Relaxed surfaces of Sn5Te6 (R-3m)

Miller indices refer to the conventional cell with roughly a = 4.4 Å, c = 64.2 Å. A slab's termination, or an adsorbate's site, needn't be the most stable one. Unless it was free, the lattice is the bulk crystal's, which may come from another functional.

A (01-18) slab (20 Sn and 24 Te atoms), relaxed in r2SCAN+rVV10:
44
Lattice="4.34 0 0 0 23.677 0 0 0 28.0183" pbc="T T F"
Te 0 23.201 6.93
Te 0 19.222 7.684
Sn 2.17 21.573 7.812
Te 0 15.078 8.463
Sn 2.17 17.274 8.453
Te 0 10.659 9.122
Sn 2.17 12.778 9.113
Sn 2.17 8.172 9.685
Te 0 6.083 9.764
Sn 2.17 3.493 10.382
Te 0 1.475 10.644
Te 2.17 22.014 10.636
Sn 0 20.02 11.006
Te 2.17 17.635 11.314
Sn 0 15.467 11.515
Te 2.17 13.239 12.004
Sn 0 10.935 12.117
Te 2.17 8.775 12.575
Sn 0 6.371 12.723
Te 2.17 4.296 13.246
Sn 0 1.765 13.543
Te 0 20.459 13.95
Te 2.17 23.525 14.069
Sn 2.17 18.542 14.475
Te 0 16.01 14.773
Sn 2.17 13.935 15.296
Te 0 11.531 15.443
Sn 2.17 9.371 15.901
Te 0 7.067 16.014
Sn 2.17 4.839 16.504
Te 0 2.671 16.704
Sn 2.17 0.286 17.012
Te 2.17 18.831 17.375
Te 0 21.969 17.382
Sn 0 16.813 17.636
Sn 0 12.134 18.333
Te 2.17 14.223 18.255
Sn 0 7.528 18.905
Te 2.17 9.647 18.897
Sn 0 3.032 19.566
Te 2.17 5.228 19.555
Sn 0 22.411 20.206
Te 2.17 1.084 20.334
Te 2.17 20.782 21.089

A (01-18) slab (20 Sn and 24 Te atoms), relaxed in r2SCAN+rVV10 with the first 16 atoms held:
44
Lattice="4.34 0 0 0 23.677 0 0 0 27.5983" pbc="T T F"
Sn 0 12.816 11.572
Te 2.17 10.739 11.984
Sn 0 8.249 12.204
Te 0 3.073 12.551
Te 2.17 6.284 12.669
Sn 2.17 1.108 13.016
Te 0 22.296 13.236
Sn 2.17 20.219 13.648
Te 0 17.906 13.95
Sn 2.17 15.722 14.313
Te 0 13.537 14.675
Sn 2.17 11.225 14.977
Te 0 9.148 15.39
Sn 2.17 6.658 15.609
Te 2.17 1.482 15.956
Te 0 4.693 16.074
Te 0 21.578 7.216
Sn 2.17 19.589 7.507
Te 0 16.769 7.749
Sn 2.17 14.768 8.416
Te 0 12.52 8.492
Sn 2.17 10.221 9.098
Te 0 8.187 9.219
Sn 0 3.168 9.69
Te 2.17 5.154 9.795
Te 2.17 0.442 10.05
Sn 0 22.086 10.136
Te 2.17 19.643 10.481
Sn 0 17.451 10.706
Te 2.17 15.178 11.294
Sn 0 23.045 16.364
Te 2.17 20.626 16.736
Sn 0 18.412 17.04
Te 2.17 16.22 17.343
Sn 0 13.782 17.649
Te 2.17 11.789 18.056
Sn 0 9.323 18.322
Te 2.17 7.284 18.524
Te 2.17 2.539 18.764
Sn 0 4.539 18.932
Te 0 23.207 19.401
Sn 2.17 21.268 19.64
Te 0 18.516 20.188
Sn 2.17 16.556 20.272

A (12-38) slab (40 Sn and 48 Te atoms), relaxed in r2SCAN+rVV10:
88
Lattice="11.4826 0 0 3.2807 21.7829 0 0 0 25.5199" pbc="T T F"
Te 9.764 4.211 7.485
Sn 6.97 6.485 7.514
Sn 0.535 2.327 7.633
Te 4.877 8.542 7.647
Te 3.367 0.369 7.667
Te 11.722 18.253 7.929
Sn 9.008 20.246 7.982
Te 5.284 14.264 8.186
Sn 2.57 16.314 8.298
Te 11.857 7.779 8.437
Te 10.336 10.16 8.63
Te 5.531 4.092 8.653
Sn 3.181 6.498 8.714
Sn 7.483 12.333 8.671
Sn 8.038 2.33 8.87
Te 10.605 0.138 9.007
Te 7.449 18.078 9.2
Sn 5.002 20.158 9.183
Sn 10.045 16.192 9.436
Te 12.444 14.228 9.559
Sn 3.464 12.118 9.894
Sn 10.445 5.739 10.02
Te 1.539 3.551 10.129
Te 7.999 7.317 10.089
Sn 3.999 1.726 10.178
Te 5.913 10.356 10.171
Sn 12.337 19.455 10.512
Te 9.872 21.41 10.53
Sn 5.918 15.493 10.715
Te 3.481 17.588 10.798
Te 8.487 13.773 11.054
Sn 10.819 11.393 11.197
Te 3.948 7.032 11.434
Sn 6.354 5.308 11.465
Te 1.882 10.06 11.497
Sn 11.355 1.45 11.598
Te 8.855 3.271 11.552
Te 5.747 21.274 11.8
Sn 8.172 19.291 11.856
Te 10.708 17.337 12.082
Sn 13.215 15.387 12.189
Te 4.253 13.571 12.381
Te 11.388 6.865 12.634
Sn 6.832 11.512 12.707
Sn 2.19 5.082 12.813
Te 9.116 9.729 12.886
Te 4.769 3.024 13.139
Sn 7.289 1.207 13.331
Te 13.077 21.04 13.438
Te 6.556 17.104 13.72
Sn 4.13 19.086 13.664
Sn 9.149 15.145 13.922
Te 7.14 6.535 14.023
Te 11.65 13.324 13.968
Te 5.074 9.562 14.086
Sn 2.668 11.286 14.055
Sn 9.686 5.202 14.323
Te 0.535 2.821 14.466
Te 8.822 20.79 14.722
Sn 3.104 1.101 14.805
Te 13.914 16.968 14.99
Sn 11.448 18.923 15.008
Te 3.109 6.238 15.348
Sn 5.023 14.869 15.342
Te 12.506 9.278 15.431
Te 7.483 13.044 15.391
Sn 10.06 10.855 15.5
Sn 5.558 4.477 15.626
Te 8.061 2.367 15.961
Sn 10.46 0.402 16.084
Sn 7.301 18.22 16.337
Te 4.853 20.3 16.32
Te 9.899 16.457 16.513
Sn 12.467 14.265 16.65
Sn 1.54 4.262 16.849
Sn 5.841 10.096 16.806
Te 10.169 6.435 16.89
Te 3.491 12.502 16.867
Te 8.648 8.816 17.083
Sn 6.452 0.281 17.222
Te 3.738 2.331 17.334
Sn 3.295 18.132 17.538
Te 12.064 20.124 17.591
Te 4.145 8.053 17.873
Sn 8.487 14.268 17.887
Te 5.655 16.226 17.853
Sn 2.052 10.109 18.006
Te 10.74 12.384 18.035

A (01-15) slab (30 Sn and 36 Te atoms), relaxed in r2SCAN+rVV10 with the first 28 atoms held:
66
Lattice="8.68 0 0 2.17 22.3469 0 0 0 25.1036" pbc="T T F"
Te 4.34 11.716 10.561
Te 8.68 11.716 10.561
Sn 4.34 21.293 10.748
Sn 8.68 21.293 10.748
Te 2.17 8.524 10.934
Te 6.51 8.524 10.934
Te 2.17 19.19 11.439
Te 6.51 19.19 11.439
Sn 4.34 6.653 11.693
Sn 8.68 6.653 11.693
Sn 4.34 16.95 12.09
Sn 8.68 16.95 12.09
Te 2.17 4.226 12.29
Te 6.51 4.226 12.29
Te 2.17 14.96 12.814
Te 6.51 14.96 12.814
Sn 4.34 2.236 13.014
Sn 8.68 2.236 13.014
Sn 4.34 12.533 13.41
Sn 8.68 12.533 13.41
Te 4.34 22.343 13.665
Te 8.68 22.343 13.665
Te 2.17 10.662 14.169
Te 6.51 10.662 14.169
Sn 2.17 20.24 14.356
Sn 6.51 20.24 14.356
Te 4.34 7.47 14.542
Te 8.68 7.47 14.542
Sn 2.178 22.342 7.335
Te 4.334 10.45 7.911
Te 8.692 10.455 7.908
Te 4.362 20.507 7.87
Te 8.684 20.486 7.9
Sn 2.169 8.415 8.071
Sn 6.516 8.439 8.069
Sn 2.191 18.444 8.544
Sn 6.5 18.037 8.688
Te 4.338 5.554 8.933
Te 8.691 5.513 8.954
Te 4.336 16.04 9.123
Te 8.704 16.09 9.212
Sn 2.209 3.528 9.376
Sn 6.476 3.523 9.373
Sn 6.485 13.922 9.948
Sn 2.179 13.78 9.992
Te 8.667 1.046 10.082
Te 4.364 1.038 10.167
Te 4.316 18.148 14.937
Te 8.693 18.14 15.022
Sn 6.501 5.407 15.112
Sn 2.195 5.264 15.156
Sn 2.204 15.663 15.731
Sn 6.471 15.658 15.728
Te 8.656 3.096 15.891
Te 4.344 3.146 15.98
Te 8.669 13.674 16.15
Te 4.342 13.632 16.17
Sn 2.18 1.149 16.415
Sn 6.489 0.742 16.559
Sn 2.164 10.747 17.035
Sn 6.511 10.771 17.032
Te 4.346 8.736 17.192
Te 8.668 8.731 17.195
Te 2.166 21.047 17.204
Te 6.488 21.026 17.233
Sn 8.672 19.191 17.769

A (12-38) slab (40 Sn and 48 Te atoms), relaxed in r2SCAN+rVV10 with the first 33 atoms held:
88
Lattice="11.4826 0 0 3.2807 21.7829 0 0 0 25.3474" pbc="T T F"
Sn 4.101 12.673 10.619
Te 9.022 8.034 10.762
Te 6.561 11.031 10.81
Te 2.461 4.181 11.043
Sn 11.483 6.393 10.953
Sn 4.921 2.417 11.213
Te 7.382 0.398 11.337
Sn 13.123 20.301 11.486
Te 4.101 18.42 11.634
Sn 6.561 16.401 11.759
Te 9.022 14.637 11.928
Sn 11.483 12.425 12.018
Te 4.921 7.787 12.161
Te 2.461 10.784 12.209
Te 9.842 3.934 12.442
Sn 7.382 6.146 12.352
Sn 0.82 2.17 12.612
Te 3.281 0.151 12.736
Sn 9.022 20.053 12.885
Te 11.483 18.173 13.033
Sn 2.461 16.154 13.158
Te 4.921 14.39 13.327
Sn 7.382 12.178 13.417
Te 12.303 7.54 13.56
Te 9.842 10.537 13.608
Te 5.741 3.687 13.841
Sn 3.281 5.899 13.751
Sn 8.202 1.923 14.011
Te 13.943 21.687 14.135
Sn 4.921 19.806 14.284
Te 7.382 17.926 14.432
Sn 9.842 15.907 14.557
Te 12.303 14.143 14.726
Te 8.278 1.42 7.184
Sn 13.795 21.321 7.321
Te 5.133 19.278 7.355
Te 10.046 15.29 7.608
Sn 7.353 17.334 7.706
Te 3.438 11.611 7.953
Sn 12.264 13.352 8.122
Sn 8.225 6.678 8.344
Te 10.629 4.977 8.39
Te 4.14 1.102 8.527
Sn 1.73 2.856 8.549
Te 5.402 9.607 8.473
Sn 10.004 21.158 8.639
Te 12.359 19.151 8.73
Sn 3.482 17.337 8.936
Te 5.764 15.28 9.038
Sn 8.337 13.303 9.325
Te 10.631 11.375 9.407
Sn 4.015 7.116 9.492
Te 1.468 8.399 9.554
Sn 9.037 2.844 9.703
Te 6.624 4.608 9.798
Te 11.547 0.754 9.871
Sn 5.907 20.67 9.868
Sn 10.688 16.577 10.163
Te 8.304 18.654 10.184
Te 13.257 14.876 10.423
Te 5.654 10.273 14.905
Sn 3.102 11.675 14.935
Te 8.184 7.36 15.096
Sn 10.643 5.708 15.174
Te 1.535 3.353 15.393
Sn 3.999 1.45 15.558
Te 9.797 21.345 15.615
Sn 12.197 19.17 15.764
Te 8.145 13.577 15.922
Te 3.254 17.512 15.859
Sn 5.643 15.328 16.02
Te 1.606 9.591 16.194
Sn 10.684 11.272 16.269
Sn 6.4 4.917 16.434
Te 4.125 6.827 16.421
Sn 11.445 1.195 16.672
Te 9.065 3.119 16.688
Sn 8.18 19.225 16.944
Te 5.701 21.053 16.922
Sn 13.175 15.396 17.2
Te 10.559 17.199 17.213
Te 8.783 9.211 17.263
Te 3.969 13.318 17.313
Sn 6.672 11.357 17.354
Te 11.539 6.714 17.691
Sn 2.323 5.005 17.815
Sn 7.427 1.119 18.056
Te 5.072 2.725 18.088

A (1 1 -2 21) slab (30 Sn and 36 Te atoms), relaxed in r2SCAN+rVV10 with the first 25 atoms held:
66
Lattice="7.5171 0 0 -1.2529 26.2846 0 0 0 24.5726" pbc="T T F"
Te 6.264 25.757 10.349
Te 6.264 3.783 10.743
Te 0 7.452 10.682
Sn 6.264 18.76 10.712
Te 6.264 11.764 11.076
Sn 5.011 23.11 11.133
Te 5.011 16.016 11.428
Sn 5.011 1.237 11.599
Sn 5.011 8.745 11.597
Te 3.759 20.25 11.767
Sn 3.759 13.157 12.062
Te 2.506 24.503 12.12
Te 2.506 2.529 12.514
Te 3.759 6.198 12.453
Sn 2.506 17.506 12.483
Te 2.506 10.51 12.847
Sn 1.253 21.855 12.904
Te 1.253 14.762 13.199
Sn 1.253 7.491 13.368
Sn 0 26.268 13.37
Te 0 18.996 13.538
Sn 0 11.903 13.833
Te 6.264 23.249 13.891
Te 0 4.944 14.224
Sn 6.264 16.252 14.254
Te 5.806 7.872 7.199
Te -0.1 10.078 7.165
Sn 6.283 21.395 7.356
Te 6.295 14.262 7.525
Sn 5.04 25.636 7.667
Te 5.17 18.761 7.864
Sn 4.975 3.535 8.102
Te 3.9 22.941 8.123
Sn 5.086 11.686 8.322
Te 3.864 0.744 8.402
Sn 3.897 15.666 8.638
Te 2.511 4.793 8.791
Te 3.733 8.638 8.917
Sn 2.673 19.965 9.02
Te 2.467 13.076 9.181
Sn 1.27 24.445 9.42
Te 1.239 17.369 9.612
Sn 1.264 2.531 9.934
Sn 1.084 10.05 9.9
Te -0.005 21.597 10.02
Sn 0.028 14.552 10.148
Te 6.291 1.329 14.256
Te 6.339 9.199 14.577
Sn 5.047 20.496 14.814
Te 5.082 13.378 14.866
Sn 3.564 25.109 14.943
Sn 4.988 6.226 15.015
Te 3.805 17.645 15.307
Sn 3.618 10.737 15.549
Te 2.473 22.061 15.667
Sn 2.353 15.045 15.941
Te 2.476 0.098 15.973
Te 3.792 3.938 16.144
Sn 1.047 19.103 16.346
Te 2.522 7.922 16.513
Sn -0.014 23.32 16.616
Te 1.136 12.036 16.657
Sn 1.337 5.209 16.861
Te -0.057 16.402 16.953
Sn 0.095 9.355 17.211
Te 6.283 20.613 17.416

A (1 1 -2 18) slab (30 Sn and 36 Te atoms), relaxed in r2SCAN+rVV10 with the first 25 atoms held:
66
Lattice="7.5171 0 0 2.5057 25.0931 0 0 0 25.2973" pbc="T T F"
Sn 3.759 18.473 10.737
Sn 2.506 22.841 10.85
Sn 6.264 2.116 10.963
Sn 5.011 6.55 11.116
Te 3.759 11.559 11.618
Te 2.506 15.888 11.706
Te 3.759 3.576 11.849
Te 8.77 20.154 11.758
Te 7.517 24.402 11.797
Te 2.506 7.904 11.937
Sn 8.77 12.913 12.439
Sn 7.517 17.347 12.592
Sn 6.264 21.715 12.705
Sn 2.506 0.99 12.818
Sn 1.253 5.424 12.971
Te 7.517 10.433 13.473
Te 6.264 14.762 13.561
Te 5.011 19.029 13.613
Te 7.517 2.45 13.704
Te 3.759 23.276 13.652
Te 6.264 6.778 13.792
Sn 5.011 11.787 14.294
Sn 3.759 16.221 14.447
Sn 2.506 20.589 14.56
Sn 8.77 24.957 14.673
Sn 0.016 0.127 7.305
Sn 6.287 4.39 7.307
Sn 4.932 8.578 7.464
Te 5.173 1.735 7.978
Te 3.855 5.823 7.956
Te 3.69 13.859 8.042
Te 2.486 9.899 8.099
Te 2.498 18.092 8.138
Te 8.917 22.643 8.075
Sn 8.96 15.325 9.009
Sn 7.642 19.517 9.029
Sn 6.377 23.9 9.088
Sn 2.542 3.303 9.202
Sn 1.26 7.696 9.36
Te 7.503 12.698 9.806
Te 6.213 17.028 9.822
Te 1.234 0.509 9.948
Te 4.963 21.384 9.889
Te 7.513 4.72 9.973
Te 6.259 8.994 10.094
Sn 5.007 13.977 10.54
Sn 4.954 4.363 14.931
Te 3.745 9.385 15.369
Te 2.587 13.608 15.407
Te 8.867 17.783 15.414
Te 3.848 1.375 15.461
Te 7.594 22.099 15.495
Te 2.474 5.67 15.612
Sn 1.199 10.692 16.053
Sn 7.406 15.19 16.217
Sn 6.164 19.576 16.308
Sn 4.82 23.721 16.384
Sn 1.017 2.994 16.471
Te 4.901 16.585 17.2
Te 3.76 21.039 17.193
Te 7.517 0.143 17.276
Te 7.551 8.481 17.345
Te 6.259 4.446 17.418
Te 6.291 12.49 17.42
Sn 5.114 9.809 17.986
Sn 3.86 13.969 18.019
